Relaxed structures from a DFT study of these cases:
- a single Ru adatom on bare β-Si3N4(0001)
- a 2-atom Ru cluster on bare β-Si3N4(0001)
- a 3-atom Ru cluster on bare β-Si3N4(0001)
- a 4-atom Ru cluster on bare β-Si3N4(0001)
- a 5-atom Ru cluster on bare β-Si3N4(0001)
- a 6-atom Ru cluster on bare β-Si3N4(0001)

They can include metastable forms and reference structures, such as a clean host or a free molecule. Learned potentials proposed many of the starting structures, and made any amorphous part.

A slab (H18N60Ru6Si45, net moment 6 μB), relaxed in r2SCAN+rVV10 with the first 60 atoms held:
129
Lattice="13.1581 0 0 -6.5791 11.3953 0 0 0 25.8" pbc="T T F"
H 10.907 0.976 2
H 6.859 1.36 2
H 1.971 1.461 2
H 4.328 4.775 2
H 0.28 5.159 2
H 8.55 5.26 2
H -2.251 8.573 2
H 6.859 8.957 2
H 1.971 9.058 2
H 4.547 1.866 2.36
H -0.658 2.726 2.36
H 9.269 3.005 2.36
H -2.032 5.664 2.36
H 5.922 6.525 2.36
H 2.69 6.803 2.36
H 4.547 9.463 2.36
H -0.657 10.323 2.36
H -3.889 10.601 2.36
N 8.772 0 3.197
Si 10.487 0.212 3.197
Si 7.731 1.379 3.197
Si 1.52 2.207 3.197
N -0.204 2.392 3.197
N 4.609 2.426 3.197
N 8.752 2.779 3.197
N 2.193 3.798 3.197
Si 3.908 4.011 3.197
Si 1.152 5.177 3.197
Si 8.099 6.006 3.197
N -1.97 6.225 3.197
N 6.376 6.19 3.197
N 2.173 6.577 3.197
N -4.386 7.597 3.197
Si -2.672 7.809 3.197
Si 7.731 8.975 3.197
Si 1.52 9.804 3.197
N -0.204 9.989 3.197
N 4.609 10.023 3.197
N -4.406 10.375 3.197
N 4.386 0 4.649
N 10.985 1.02 4.649
N 1.97 1.372 4.649
N 6.782 1.406 4.649
Si 5.059 1.591 4.649
Si -1.152 2.42 4.649
Si 9.251 3.586 4.649
N -2.193 3.798 4.649
N 4.406 4.818 4.649
N 0.203 5.205 4.649
N 8.549 5.171 4.649
Si -1.52 5.39 4.649
Si 5.427 6.218 4.649
Si 2.672 7.384 4.649
N 4.386 7.597 4.649
N -2.173 8.617 4.649
N 1.97 8.969 4.649
N 6.782 9.003 4.649
Si 5.059 9.188 4.649
Si -1.152 10.017 4.649
Si -3.908 11.183 4.649
Si 1.497 2.258 6.032
N 8.768 0.017 6.133
Si 10.498 0.209 6.115
Si 7.749 1.419 6.111
N -0.22 2.368 6.113
N 4.632 2.407 6.1
N 8.788 2.807 6.123
N 2.194 3.839 6.09
Si 3.917 3.989 6.098
Si 1.156 5.218 6.078
Si 8.087 5.987 6.114
N -1.915 6.209 6.127
N 6.366 6.178 6.097
N 2.129 6.64 6.114
N 8.776 7.578 6.126
Si -2.663 7.777 6.078
Si 7.731 8.96 6.106
Si 1.493 9.823 6.072
N -0.245 9.958 6.125
N 4.618 10.019 6.086
N -4.422 10.38 6.09
N 2.123 1.481 7.383
Si 5.089 1.548 7.541
Si 5.379 6.198 7.537
N 4.351 7.558 7.499
N 6.779 8.963 7.549
N 2.012 9.067 7.544
Si 5.048 9.114 7.517
Si -3.942 11.243 7.499
N 10.972 0.998 7.61
N 6.8 1.406 7.562
Si 9.327 3.615 7.602
N 4.422 4.759 7.552
N 0.257 5.13 7.584
N 8.578 5.197 7.575
Si 2.635 7.44 7.625
N -2.315 8.639 7.562
Si -1.076 2.35 7.661
N -2.099 3.765 7.677
Si -1.48 5.392 7.668
Si -1.164 9.942 7.656
N -2.21 11.361 7.677
Si 1.461 5.279 8.778
Si -2.871 7.571 8.779
Si 1.352 10.026 8.79
Si 1.793 2.267 8.91
N 4.434 9.87 8.912
Si 10.49 0.082 9.016
N 0.048 2.11 9.007
N 4.495 2.298 9.017
N 8.821 2.787 9.013
N -2.029 6.22 9.023
N 6.305 6.233 8.978
N 2.19 6.682 9.049
N -0.239 9.969 9.049
N -4.551 10.551 9.012
Si 7.659 1.513 9.118
Si 4.092 4.051 9.119
Si 7.997 5.909 9.099
Si 7.558 9.07 9.122
N 2.312 3.887 9.23
N 8.74 0.052 9.277
N 8.658 7.627 9.29
Ru 0.602 0.33 9.777
Ru 3.345 0.748 9.87
Ru 5.882 2.526 10.436
Ru 7.978 3.86 10.427
Ru 5.747 5.072 10.443
Ru 5.679 10.22 10.404

A slab (H18N60Ru6Si45, net moment 4 μB), relaxed in r2SCAN+rVV10 with the first 60 atoms held:
129
Lattice="13.1581 0 0 -6.5791 11.3953 0 0 0 25.8" pbc="T T F"
H 10.907 0.976 2
H 6.859 1.36 2
H 1.971 1.461 2
H 4.328 4.775 2
H 0.28 5.159 2
H 8.55 5.26 2
H -2.251 8.573 2
H 6.859 8.957 2
H 1.971 9.058 2
H 4.547 1.866 2.36
H -0.658 2.726 2.36
H 9.269 3.005 2.36
H -2.032 5.664 2.36
H 5.922 6.525 2.36
H 2.69 6.803 2.36
H 4.547 9.463 2.36
H -0.657 10.323 2.36
H -3.889 10.601 2.36
N 8.772 0 3.197
Si 10.487 0.212 3.197
Si 7.731 1.379 3.197
Si 1.52 2.207 3.197
N -0.204 2.392 3.197
N 4.609 2.426 3.197
N 8.752 2.779 3.197
N 2.193 3.798 3.197
Si 3.908 4.011 3.197
Si 1.152 5.177 3.197
Si 8.099 6.006 3.197
N -1.97 6.225 3.197
N 6.376 6.19 3.197
N 2.173 6.577 3.197
N -4.386 7.597 3.197
Si -2.672 7.809 3.197
Si 7.731 8.975 3.197
Si 1.52 9.804 3.197
N -0.204 9.989 3.197
N 4.609 10.023 3.197
N -4.406 10.375 3.197
N 4.386 0 4.649
N 10.985 1.02 4.649
N 1.97 1.372 4.649
N 6.782 1.406 4.649
Si 5.059 1.591 4.649
Si -1.152 2.42 4.649
Si 9.251 3.586 4.649
N -2.193 3.798 4.649
N 4.406 4.818 4.649
N 0.203 5.205 4.649
N 8.549 5.171 4.649
Si -1.52 5.39 4.649
Si 5.427 6.218 4.649
Si 2.672 7.384 4.649
N 4.386 7.597 4.649
N -2.173 8.617 4.649
N 1.97 8.969 4.649
N 6.782 9.003 4.649
Si 5.059 9.188 4.649
Si -1.152 10.017 4.649
Si -3.908 11.183 4.649
N 8.758 0 6.136
Si 10.489 0.202 6.108
Si 7.749 1.426 6.11
Si 1.484 2.207 6.095
N -0.232 2.391 6.113
N 4.631 2.429 6.096
N 8.748 2.829 6.122
N 2.188 3.803 6.133
Si 3.904 3.992 6.058
Si 1.146 5.193 6.078
Si 8.079 5.996 6.086
N -1.93 6.22 6.114
N 6.351 6.161 6.112
N 2.144 6.607 6.106
N -4.38 7.592 6.137
Si -2.654 7.789 6.078
Si 7.739 8.987 6.102
Si 1.502 9.812 6.062
N -0.224 9.946 6.116
N 4.607 10.006 6.099
N -4.393 10.382 6.089
N 2.013 1.401 7.515
N 6.811 1.379 7.546
Si 5.122 1.59 7.548
N 4.343 4.818 7.528
N 0.195 5.1 7.547
N 2.002 8.998 7.536
N 6.801 9.003 7.547
Si -3.879 11.209 7.529
N 4.412 0.018 7.565
N 10.947 1.008 7.552
Si -1.198 2.415 7.598
N 10.936 3.797 7.643
N 8.579 5.24 7.57
Si -1.543 5.382 7.647
Si 5.417 6.208 7.625
Si 2.66 7.369 7.623
N 4.371 7.574 7.563
N -2.238 8.658 7.559
Si 5.067 9.148 7.555
Si -1.158 10.024 7.603
Si 9.2 3.578 7.699
Si 1.505 10.053 8.739
Si 3.769 3.876 8.788
Si 1.341 5.195 8.781
Si 7.902 6.192 8.808
Si -2.801 7.599 8.778
N -0.197 2.272 8.995
N 4.591 2.466 8.97
N -1.98 6.242 9.024
N 6.309 6.211 9.049
N 2.203 6.532 9.012
N 4.556 9.939 9
N -0.142 10.101 9.027
N -4.337 10.38 8.959
Si 10.643 0.219 9.093
Si 7.698 1.488 9.096
Si 1.498 2.033 9.069
N 8.651 2.823 9.07
Si 7.639 9.129 9.1
N 8.855 0.038 9.293
N 2.142 3.747 9.269
N 8.713 7.649 9.264
Ru 12.646 0.807 10.333
Ru 2.249 0.241 10.439
Ru 4.38 1.167 10.426
Ru 6.322 0.121 10.503
Ru 5.854 9.7 10.467
Ru -6.072 10.902 12.034

A slab (H18N60Ru6Si45, net moment 4 μB), relaxed in r2SCAN+rVV10 with the first 60 atoms held:
129
Lattice="13.1581 0 0 -6.5791 11.3953 0 0 0 25.8" pbc="T T F"
H 10.907 0.976 2
H 6.859 1.36 2
H 1.971 1.461 2
H 4.328 4.775 2
H 0.28 5.159 2
H 8.55 5.26 2
H -2.251 8.573 2
H 6.859 8.957 2
H 1.971 9.058 2
H 4.547 1.866 2.36
H -0.658 2.726 2.36
H 9.269 3.005 2.36
H -2.032 5.664 2.36
H 5.922 6.525 2.36
H 2.69 6.803 2.36
H 4.547 9.463 2.36
H -0.657 10.323 2.36
H -3.889 10.601 2.36
N 8.772 0 3.197
Si 10.487 0.212 3.197
Si 7.731 1.379 3.197
Si 1.52 2.207 3.197
N -0.204 2.392 3.197
N 4.609 2.426 3.197
N 8.752 2.779 3.197
N 2.193 3.798 3.197
Si 3.908 4.011 3.197
Si 1.152 5.177 3.197
Si 8.099 6.006 3.197
N -1.97 6.225 3.197
N 6.376 6.19 3.197
N 2.173 6.577 3.197
N -4.386 7.597 3.197
Si -2.672 7.809 3.197
Si 7.731 8.975 3.197
Si 1.52 9.804 3.197
N -0.204 9.989 3.197
N 4.609 10.023 3.197
N -4.406 10.375 3.197
N 4.386 0 4.649
N 10.985 1.02 4.649
N 1.97 1.372 4.649
N 6.782 1.406 4.649
Si 5.059 1.591 4.649
Si -1.152 2.42 4.649
Si 9.251 3.586 4.649
N -2.193 3.798 4.649
N 4.406 4.818 4.649
N 0.203 5.205 4.649
N 8.549 5.171 4.649
Si -1.52 5.39 4.649
Si 5.427 6.218 4.649
Si 2.672 7.384 4.649
N 4.386 7.597 4.649
N -2.173 8.617 4.649
N 1.97 8.969 4.649
N 6.782 9.003 4.649
Si 5.059 9.188 4.649
Si -1.152 10.017 4.649
Si -3.908 11.183 4.649
N 6.425 6.179 6.044
N 8.775 0.007 6.125
Si 10.495 0.181 6.074
Si 7.722 1.4 6.086
Si 1.491 2.208 6.078
N -0.238 2.349 6.114
N 4.653 2.438 6.117
N 8.718 2.819 6.11
N 2.186 3.798 6.12
Si 3.908 3.995 6.115
Si 1.149 5.176 6.104
Si 8.151 6.025 6.066
N -1.976 6.201 6.103
N 2.169 6.587 6.076
N -4.371 7.624 6.135
Si -2.636 7.803 6.113
Si 7.758 9.02 6.076
Si 1.481 9.819 6.095
N -0.23 9.996 6.106
N 4.653 9.994 6.137
N -4.42 10.432 6.122
N 0.207 5.178 7.537
Si 5.545 6.135 7.493
Si 2.64 7.44 7.486
N 1.983 9.014 7.531
N 4.37 0.043 7.605
N 10.936 0.96 7.567
N 6.779 1.302 7.555
N 1.992 1.449 7.552
Si -1.168 2.374 7.644
Si 9.229 3.578 7.638
N 10.945 3.747 7.571
N 4.376 4.871 7.558
N 8.622 5.239 7.553
Si -1.516 5.318 7.557
N 4.419 7.562 7.605
N -2.186 8.62 7.553
N 6.842 8.945 7.577
Si 5.126 9.179 7.638
Si -1.198 10.056 7.584
Si 5.035 1.653 7.684
Si -3.918 11.245 7.65
Si 7.936 1.389 8.787
Si 1.332 2.416 8.791
Si 8.012 6.218 8.801
Si -5.112 9.051 8.803
Si 3.798 11.36 8.809
N 2.183 6.576 8.908
N -0.26 2.36 9.048
N 4.593 2.497 9.044
N 8.759 2.751 9.021
N -1.965 6.139 8.996
N 6.395 6.213 8.982
N -0.237 9.989 9.017
Si 3.887 3.977 9.108
Si 1.028 5.264 9.101
Si -2.436 7.795 9.094
Si 1.461 9.618 9.12
N 4.582 9.939 9.089
N -4.38 10.447 9.058
N 2.11 3.84 9.26
N -4.288 7.618 9.277
N 2.16 11.329 9.278
Ru 4.142 6.351 9.401
Ru 1.357 7.619 10.449
Ru -0.779 8.739 10.418
Ru -0.684 6.093 10.471
Ru 3.703 8.56 10.581
Ru 3.303 6.647 11.733

A slab (H18N60Ru6Si45, net moment 3.8 μB), relaxed in PBEsol with the first 60 atoms held:
129
Lattice="13.1581 0 0 -6.5791 11.3953 0 0 0 25.8" pbc="T T F"
H 10.907 0.976 2
H 6.859 1.36 2
H 1.971 1.461 2
H 4.328 4.775 2
H 0.28 5.159 2
H 8.55 5.26 2
H -2.251 8.573 2
H 6.859 8.957 2
H 1.971 9.058 2
H 4.547 1.866 2.36
H -0.658 2.726 2.36
H 9.269 3.005 2.36
H -2.032 5.664 2.36
H 5.922 6.525 2.36
H 2.69 6.803 2.36
H 4.547 9.463 2.36
H -0.657 10.323 2.36
H -3.889 10.601 2.36
N 8.772 0 3.197
Si 10.487 0.212 3.197
Si 7.731 1.379 3.197
Si 1.52 2.207 3.197
N -0.204 2.392 3.197
N 4.609 2.426 3.197
N 8.752 2.779 3.197
N 2.193 3.798 3.197
Si 3.908 4.011 3.197
Si 1.152 5.177 3.197
Si 8.099 6.006 3.197
N -1.97 6.225 3.197
N 6.376 6.19 3.197
N 2.173 6.577 3.197
N -4.386 7.597 3.197
Si -2.672 7.809 3.197
Si 7.731 8.975 3.197
Si 1.52 9.804 3.197
N -0.204 9.989 3.197
N 4.609 10.023 3.197
N -4.406 10.375 3.197
N 4.386 0 4.649
N 10.985 1.02 4.649
N 1.97 1.372 4.649
N 6.782 1.406 4.649
Si 5.059 1.591 4.649
Si -1.152 2.42 4.649
Si 9.251 3.586 4.649
N -2.193 3.798 4.649
N 4.406 4.818 4.649
N 0.203 5.205 4.649
N 8.549 5.171 4.649
Si -1.52 5.39 4.649
Si 5.427 6.218 4.649
Si 2.672 7.384 4.649
N 4.386 7.597 4.649
N -2.173 8.617 4.649
N 1.97 8.969 4.649
N 6.782 9.003 4.649
Si 5.059 9.188 4.649
Si -1.152 10.017 4.649
Si -3.908 11.183 4.649
Si 1.5 2.263 6.034
N 8.767 0.018 6.143
Si 10.5 0.218 6.13
Si 7.745 1.416 6.115
N -0.221 2.37 6.119
N 4.627 2.406 6.099
N 8.787 2.808 6.131
N 2.196 3.847 6.1
Si 3.92 3.994 6.106
Si 1.15 5.221 6.089
Si 8.091 5.988 6.12
N -1.912 6.204 6.139
N 6.37 6.181 6.101
N 2.124 6.645 6.122
N 8.778 7.579 6.141
Si -2.659 7.777 6.087
Si 7.724 8.96 6.118
Si 1.499 9.821 6.079
N -0.243 9.956 6.13
N 4.616 10.024 6.092
N -4.425 10.378 6.093
N 2.148 1.488 7.375
Si 5.073 1.531 7.535
N 4.35 7.557 7.502
Si 5.035 9.124 7.533
Si -3.95 11.238 7.513
N 10.96 1.014 7.628
N 6.787 1.408 7.56
Si 9.328 3.616 7.606
N 4.451 4.745 7.569
N 0.26 5.117 7.605
N 8.575 5.198 7.591
Si 5.391 6.206 7.551
Si 2.632 7.433 7.64
N -2.303 8.633 7.573
N 6.773 8.969 7.567
N 2.018 9.068 7.558
Si -1.059 2.346 7.679
N -2.099 3.758 7.708
Si -1.481 5.39 7.688
Si -1.147 9.933 7.669
N -2.211 11.339 7.697
Si 1.497 5.254 8.783
Si -2.875 7.567 8.789
Si 1.364 10.051 8.799
Si 1.836 2.245 8.931
N 4.409 9.876 8.932
N 0.075 2.091 9.02
N 4.48 2.231 9.038
N 8.752 2.827 9.038
N 6.311 6.28 9.008
N -4.535 10.542 9.041
Si 10.49 0.11 9.063
Si 7.589 1.516 9.141
Si 4.144 4.005 9.133
Si 8.014 5.927 9.113
N -2.044 6.203 9.056
N 2.21 6.671 9.076
N -0.233 9.983 9.076
Si 7.527 9.07 9.162
N 8.722 0.092 9.304
N 2.355 3.869 9.265
N 8.658 7.628 9.322
Ru 0.645 0.336 9.792
Ru 3.354 0.685 9.828
Ru 5.914 4.964 10.38
Ru 5.645 10.336 10.396
Ru 5.806 2.424 10.469
Ru 7.935 3.812 10.455

A slab (H18N60Ru6Si45, net moment 2 μB), relaxed in rev-vdW-DF2 with the first 60 atoms held:
129
Lattice="13.1581 0 0 -6.5791 11.3953 0 0 0 25.8" pbc="T T F"
H 10.907 0.976 2
H 6.859 1.36 2
H 1.971 1.461 2
H 4.328 4.775 2
H 0.28 5.159 2
H 8.55 5.26 2
H -2.251 8.573 2
H 6.859 8.957 2
H 1.971 9.058 2
H 4.547 1.866 2.36
H -0.658 2.726 2.36
H 9.269 3.005 2.36
H -2.032 5.664 2.36
H 5.922 6.525 2.36
H 2.69 6.803 2.36
H 4.547 9.463 2.36
H -0.657 10.323 2.36
H -3.889 10.601 2.36
N 8.772 0 3.197
Si 10.487 0.212 3.197
Si 7.731 1.379 3.197
Si 1.52 2.207 3.197
N -0.204 2.392 3.197
N 4.609 2.426 3.197
N 8.752 2.779 3.197
N 2.193 3.798 3.197
Si 3.908 4.011 3.197
Si 1.152 5.177 3.197
Si 8.099 6.006 3.197
N -1.97 6.225 3.197
N 6.376 6.19 3.197
N 2.173 6.577 3.197
N -4.386 7.597 3.197
Si -2.672 7.809 3.197
Si 7.731 8.975 3.197
Si 1.52 9.804 3.197
N -0.204 9.989 3.197
N 4.609 10.023 3.197
N -4.406 10.375 3.197
N 4.386 0 4.649
N 10.985 1.02 4.649
N 1.97 1.372 4.649
N 6.782 1.406 4.649
Si 5.059 1.591 4.649
Si -1.152 2.42 4.649
Si 9.251 3.586 4.649
N -2.193 3.798 4.649
N 4.406 4.818 4.649
N 0.203 5.205 4.649
N 8.549 5.171 4.649
Si -1.52 5.39 4.649
Si 5.427 6.218 4.649
Si 2.672 7.384 4.649
N 4.386 7.597 4.649
N -2.173 8.617 4.649
N 1.97 8.969 4.649
N 6.782 9.003 4.649
Si 5.059 9.188 4.649
Si -1.152 10.017 4.649
Si -3.908 11.183 4.649
Si 1.499 2.254 6.045
N 8.766 0.018 6.146
Si 10.503 0.222 6.144
Si 7.744 1.417 6.119
N -0.222 2.367 6.127
N 4.626 2.408 6.102
N 8.786 2.808 6.133
N 2.196 3.842 6.105
Si 3.92 3.995 6.107
Si 1.155 5.222 6.093
Si 8.09 5.986 6.123
N -1.914 6.203 6.143
N 6.367 6.181 6.109
N 2.134 6.645 6.131
N 8.773 7.579 6.14
Si -2.663 7.776 6.09
Si 7.717 8.962 6.132
Si 1.498 9.82 6.086
N -0.244 9.956 6.135
N 4.622 10.024 6.098
N -4.429 10.38 6.099
N 2.146 1.488 7.4
Si 5.069 1.532 7.539
N 4.355 7.569 7.533
Si -3.955 11.231 7.526
N 10.946 1.02 7.645
N 6.784 1.428 7.571
Si 9.334 3.612 7.61
N 4.45 4.75 7.575
N 0.269 5.126 7.612
N 8.573 5.19 7.594
Si 5.389 6.212 7.559
N -2.312 8.627 7.581
N 6.781 8.964 7.598
N 2.004 9.07 7.574
Si 5.043 9.143 7.554
Si -1.064 2.341 7.694
N -2.097 3.763 7.71
Si -1.47 5.391 7.696
Si 2.633 7.443 7.655
Si -1.159 9.928 7.673
N -2.212 11.34 7.678
Si 1.475 5.272 8.821
Si -2.847 7.566 8.823
Si 1.34 10.037 8.829
Si 1.814 2.257 8.948
N 4.404 9.919 8.935
N 0.065 2.116 9.045
N 4.49 2.243 9.048
N 6.311 6.217 9.032
Si 10.471 0.158 9.133
Si 7.594 1.525 9.147
N 8.764 2.83 9.059
Si 4.131 4.005 9.129
Si 8.037 5.907 9.129
N -2.014 6.199 9.077
N 2.219 6.678 9.098
N -0.263 9.972 9.095
N -4.528 10.545 9.061
Si 7.531 9.054 9.223
N 8.683 0.09 9.309
N 2.35 3.882 9.275
N 8.676 7.604 9.324
Ru 0.643 0.341 9.859
Ru 3.358 0.711 9.883
Ru 5.883 4.962 10.435
Ru 5.627 10.367 10.412
Ru 5.81 2.447 10.513
Ru 7.983 3.848 10.492

A slab (H18N60Ru6Si45, net moment 2 μB), relaxed in PBEsol with the first 60 atoms held:
129
Lattice="13.1581 0 0 -6.5791 11.3953 0 0 0 25.8" pbc="T T F"
H 10.907 0.976 2
H 6.859 1.36 2
H 1.971 1.461 2
H 4.328 4.775 2
H 0.28 5.159 2
H 8.55 5.26 2
H -2.251 8.573 2
H 6.859 8.957 2
H 1.971 9.058 2
H 4.547 1.866 2.36
H -0.658 2.726 2.36
H 9.269 3.005 2.36
H -2.032 5.664 2.36
H 5.922 6.525 2.36
H 2.69 6.803 2.36
H 4.547 9.463 2.36
H -0.657 10.323 2.36
H -3.889 10.601 2.36
N 8.772 0 3.197
Si 10.487 0.212 3.197
Si 7.731 1.379 3.197
Si 1.52 2.207 3.197
N -0.204 2.392 3.197
N 4.609 2.426 3.197
N 8.752 2.779 3.197
N 2.193 3.798 3.197
Si 3.908 4.011 3.197
Si 1.152 5.177 3.197
Si 8.099 6.006 3.197
N -1.97 6.225 3.197
N 6.376 6.19 3.197
N 2.173 6.577 3.197
N -4.386 7.597 3.197
Si -2.672 7.809 3.197
Si 7.731 8.975 3.197
Si 1.52 9.804 3.197
N -0.204 9.989 3.197
N 4.609 10.023 3.197
N -4.406 10.375 3.197
N 4.386 0 4.649
N 10.985 1.02 4.649
N 1.97 1.372 4.649
N 6.782 1.406 4.649
Si 5.059 1.591 4.649
Si -1.152 2.42 4.649
Si 9.251 3.586 4.649
N -2.193 3.798 4.649
N 4.406 4.818 4.649
N 0.203 5.205 4.649
N 8.549 5.171 4.649
Si -1.52 5.39 4.649
Si 5.427 6.218 4.649
Si 2.672 7.384 4.649
N 4.386 7.597 4.649
N -2.173 8.617 4.649
N 1.97 8.969 4.649
N 6.782 9.003 4.649
Si 5.059 9.188 4.649
Si -1.152 10.017 4.649
Si -3.908 11.183 4.649
Si 10.486 0.208 6.114
Si 7.743 1.425 6.117
Si 1.488 2.205 6.102
N -0.231 2.392 6.118
N 4.631 2.429 6.102
N 8.748 2.828 6.127
N 2.189 3.804 6.149
Si 3.907 3.996 6.069
Si 1.142 5.191 6.087
Si 8.084 5.993 6.094
N -1.931 6.221 6.119
N 6.353 6.164 6.118
N 2.144 6.607 6.112
Si -2.653 7.795 6.087
Si 7.735 8.984 6.11
Si 1.506 9.805 6.073
N -0.221 9.941 6.12
N 4.607 10.01 6.108
N -4.393 10.377 6.092
N -4.379 7.591 6.153
N 2.176 11.393 6.152
N 2.015 1.394 7.523
N 4.354 4.822 7.539
Si -3.877 11.2 7.537
N 4.412 0.018 7.565
N 10.936 1.02 7.558
N 6.807 1.379 7.559
Si 5.113 1.594 7.565
Si -1.195 2.421 7.605
N 0.183 5.094 7.553
N 8.586 5.234 7.579
Si 5.428 6.215 7.638
Si 2.665 7.355 7.635
N 4.375 7.581 7.579
N -2.233 8.665 7.568
N 2.005 8.989 7.554
N 6.803 9.005 7.563
Si 5.067 9.16 7.574
Si -1.149 10.032 7.611
Si 9.197 3.566 7.71
N 10.931 3.798 7.655
Si -1.555 5.388 7.656
Si 1.512 10.072 8.747
Si 3.758 3.901 8.819
Si 1.335 5.173 8.79
Si 7.91 6.189 8.822
Si -2.801 7.6 8.786
N -0.198 2.262 9.011
N 4.579 2.471 8.994
N 2.232 6.498 9.03
N 4.568 9.953 9.042
N -0.143 10.115 9.049
N -4.319 10.366 8.976
Si 10.649 0.25 9.117
Si 7.686 1.488 9.116
Si 1.507 2.01 9.088
N 8.649 2.827 9.098
N -1.98 6.238 9.05
N 6.31 6.225 9.076
Si 7.641 9.117 9.124
N 8.861 0.052 9.332
N 2.126 3.726 9.303
N 8.716 7.648 9.297
Ru 12.694 0.756 10.277
Ru 2.27 0.217 10.446
Ru 4.378 1.187 10.433
Ru 6.316 0.126 10.501
Ru 5.862 9.681 10.487
Ru -6.038 10.863 11.979

A slab (H18N60Ru6Si45, net moment 2 μB), relaxed in rev-vdW-DF2 with the first 60 atoms held:
129
Lattice="13.1581 0 0 -6.5791 11.3953 0 0 0 25.8" pbc="T T F"
H 10.907 0.976 2
H 6.859 1.36 2
H 1.971 1.461 2
H 4.328 4.775 2
H 0.28 5.159 2
H 8.55 5.26 2
H -2.251 8.573 2
H 6.859 8.957 2
H 1.971 9.058 2
H 4.547 1.866 2.36
H -0.658 2.726 2.36
H 9.269 3.005 2.36
H -2.032 5.664 2.36
H 5.922 6.525 2.36
H 2.69 6.803 2.36
H 4.547 9.463 2.36
H -0.657 10.323 2.36
H -3.889 10.601 2.36
N 8.772 0 3.197
Si 10.487 0.212 3.197
Si 7.731 1.379 3.197
Si 1.52 2.207 3.197
N -0.204 2.392 3.197
N 4.609 2.426 3.197
N 8.752 2.779 3.197
N 2.193 3.798 3.197
Si 3.908 4.011 3.197
Si 1.152 5.177 3.197
Si 8.099 6.006 3.197
N -1.97 6.225 3.197
N 6.376 6.19 3.197
N 2.173 6.577 3.197
N -4.386 7.597 3.197
Si -2.672 7.809 3.197
Si 7.731 8.975 3.197
Si 1.52 9.804 3.197
N -0.204 9.989 3.197
N 4.609 10.023 3.197
N -4.406 10.375 3.197
N 4.386 0 4.649
N 10.985 1.02 4.649
N 1.97 1.372 4.649
N 6.782 1.406 4.649
Si 5.059 1.591 4.649
Si -1.152 2.42 4.649
Si 9.251 3.586 4.649
N -2.193 3.798 4.649
N 4.406 4.818 4.649
N 0.203 5.205 4.649
N 8.549 5.171 4.649
Si -1.52 5.39 4.649
Si 5.427 6.218 4.649
Si 2.672 7.384 4.649
N 4.386 7.597 4.649
N -2.173 8.617 4.649
N 1.97 8.969 4.649
N 6.782 9.003 4.649
Si 5.059 9.188 4.649
Si -1.152 10.017 4.649
Si -3.908 11.183 4.649
Si 10.489 0.208 6.12
Si 7.742 1.425 6.123
Si 1.488 2.203 6.109
N -0.232 2.39 6.124
N 4.633 2.428 6.108
N 8.747 2.829 6.133
N 2.189 3.802 6.147
Si 3.907 3.995 6.075
Si 1.143 5.191 6.092
Si 8.083 5.992 6.1
N -1.929 6.22 6.126
N 6.351 6.163 6.124
N 2.146 6.608 6.119
Si -2.652 7.794 6.093
Si 7.734 8.986 6.115
Si 1.505 9.807 6.077
N -0.224 9.944 6.128
N 4.61 10.008 6.114
N -4.393 10.382 6.099
N 8.758 -0.001 6.15
N -4.38 7.592 6.152
N 2.01 1.398 7.54
N 4.411 0.018 7.582
N 10.94 1.014 7.571
N 6.81 1.38 7.573
Si 5.115 1.594 7.574
Si -1.194 2.417 7.616
N 4.351 4.818 7.552
N 0.193 5.099 7.567
N 8.582 5.235 7.591
Si 5.426 6.209 7.647
Si 2.663 7.361 7.645
N 4.376 7.58 7.587
N -2.234 8.658 7.582
N 2.003 8.993 7.561
N 6.806 9.007 7.576
Si 5.07 9.16 7.584
Si -1.152 10.027 7.625
Si -3.882 11.202 7.552
Si 9.198 3.57 7.719
N 10.934 3.798 7.66
Si -1.545 5.387 7.667
Si 1.326 5.189 8.826
Si -2.786 7.605 8.823
Si 1.509 10.041 8.787
Si 3.779 3.909 8.856
Si 7.912 6.171 8.857
N -0.203 2.269 9.033
N 4.58 2.463 9.012
N 2.225 6.518 9.05
N -4.324 10.373 8.997
Si 10.645 0.243 9.133
Si 7.688 1.49 9.136
Si 1.503 2.02 9.108
N 8.655 2.829 9.113
N -1.973 6.232 9.069
N 6.307 6.219 9.091
Si 7.643 9.118 9.14
N 4.573 9.948 9.056
N -0.148 10.103 9.07
N 8.856 0.041 9.337
N 2.134 3.738 9.314
N 8.719 7.642 9.312
Ru 12.661 0.777 10.334
Ru 2.263 0.229 10.491
Ru 4.377 1.205 10.495
Ru 5.859 9.673 10.532
Ru 6.323 0.123 10.55
Ru -6.05 10.871 12.05
